Relaxed structures: Pa-3 PtP2(100) on Fd-3m Si(100)

1 cell of PtP2(100) on 2 of Si(100), with [001] along [001]; the film is strained by −4.9% and −4.9% in the plane and +2.2% along its normal. The learned potential PET-MAD placed the film on the substrate, for up to three pairs of terminations. DFT then relaxed up to 6 Å on each side of the interface, with the rest of the substrate held and the rest of the film rigid, and the same atoms of each slab alone.

The interface (4 H, 32 P, 16 Pt and 34 Si atoms), relaxed in r2SCAN+rVV10:
86
Lattice="3.8403 3.8403 0 -3.8403 3.8403 0 0 0 60.48" pbc="T T F"
H -1.918 5.5 6.865
H 1.923 5.5 6.865
H -1.926 3.691 8.015
H 1.915 3.691 8.015
Si -1.92 2.223 8.239
Si 1.92 2.223 8.239
Si -0.001 1.895 9.53
Si -0.001 5.736 9.53
Si 0 3.818 10.886
Si 0 7.658 10.886
Si -1.921 3.842 12.242
Si 1.92 3.842 12.242
Si -1.92 1.92 13.597
Si 1.92 1.92 13.597
Si 0 1.92 14.955
Si 0 5.76 14.955
Si 0 0 16.312
Si 0 3.84 16.312
Si -1.92 3.84 17.67
Si 1.92 3.84 17.67
Si -1.92 1.92 19.028
Si 1.92 1.92 19.028
Si 0 1.92 20.386
Si 0 5.76 20.386
Si 0 0 21.743
Si 0 3.84 21.743
Si -1.92 3.84 23.101
Si 1.92 3.84 23.101
Si -1.92 1.92 24.459
Si 1.92 1.92 24.459
Si -0.001 5.76 25.768
Si -0.001 1.914 25.866
Si 0.014 3.91 27.172
Si -0.015 7.601 27.186
Si -1.912 3.803 28.516
Si 1.908 3.802 28.588
Si -1.233 1.896 29.786
Si 1.251 1.854 29.777
P -2.146 2.567 31.739
P -1.368 5.62 31.716
Pt 3.586 3.653 32.438
Pt -0.285 3.674 32.498
P 0.828 1.73 33.1
P 1.657 4.74 33.078
P -1.101 3.617 34.701
P -0.279 6.636 34.675
Pt 1.647 1.707 35.372
Pt 1.653 5.54 35.368
P -0.266 0.592 36.042
P 0.546 3.627 36.053
P -2.191 2.523 37.608
P -1.372 5.545 37.607
Pt -0.271 3.622 38.284
Pt 3.568 3.621 38.285
P 0.827 1.699 38.963
P 1.648 4.72 38.963
P -1.094 3.62 40.523
P -0.272 6.64 40.524
Pt 1.648 1.702 41.203
Pt 1.648 5.541 41.203
P -0.271 0.603 41.88
P 0.548 3.625 41.88
P -2.191 2.523 43.445
P -1.372 5.545 43.444
Pt -0.271 3.622 44.121
Pt 3.568 3.621 44.122
P 0.827 1.699 44.8
P 1.648 4.72 44.8
P -1.094 3.62 46.361
P -0.272 6.64 46.361
Pt 1.648 1.702 47.04
Pt 1.648 5.541 47.04
P -0.271 0.603 47.718
P 0.548 3.625 47.717
P -2.198 2.525 49.283
P -1.371 5.539 49.283
Pt -0.28 3.615 49.948
Pt 3.56 3.615 49.949
P 0.816 1.689 50.639
P 1.633 4.712 50.641
P -1.081 3.602 52.245
P -0.29 6.659 52.245
Pt 1.602 1.706 52.804
Pt 1.645 5.497 52.809
P -0.268 0.605 53.64
P 0.548 3.627 53.638

The strained slab of Pa-3 PtP2(100) alone (32 P and 16 Pt atoms), relaxed in r2SCAN+rVV10:
48
Lattice="3.8403 3.8403 0 -3.8403 3.8403 0 0 0 35.84" pbc="T T F"
P -2.167 2.489 6.881
P -1.4 5.562 6.88
Pt -0.319 3.602 7.802
Pt 3.553 3.569 7.802
P 0.869 1.661 8.334
P 1.613 4.758 8.335
P -1.09 3.6 9.932
P -0.289 6.639 9.932
Pt 1.65 1.694 10.613
Pt 1.646 5.538 10.614
P -0.273 0.605 11.302
P 0.557 3.616 11.302
P -2.191 2.517 12.866
P -1.372 5.539 12.864
Pt -0.271 3.616 13.542
Pt 3.568 3.616 13.542
P 0.826 1.694 14.221
P 1.647 4.714 14.221
P -1.094 3.614 15.781
P -0.272 6.634 15.782
Pt 1.648 1.696 16.461
Pt 1.647 5.535 16.461
P -0.271 0.597 17.138
P 0.548 3.619 17.138
P -2.191 2.517 18.703
P -1.372 5.539 18.702
Pt -0.271 3.616 19.379
Pt 3.568 3.616 19.38
P 0.826 1.694 20.058
P 1.647 4.714 20.058
P -1.094 3.614 21.618
P -0.272 6.634 21.619
Pt 1.648 1.696 22.298
Pt 1.647 5.535 22.298
P -0.271 0.597 22.975
P 0.548 3.619 22.975
P -2.198 2.519 24.54
P -1.371 5.533 24.54
Pt -0.28 3.609 25.206
Pt 3.559 3.61 25.207
P 0.816 1.683 25.897
P 1.632 4.706 25.899
P -1.082 3.596 27.503
P -0.291 6.653 27.503
Pt 1.602 1.7 28.062
Pt 1.644 5.491 28.067
P -0.269 0.599 28.898
P 0.547 3.622 28.896
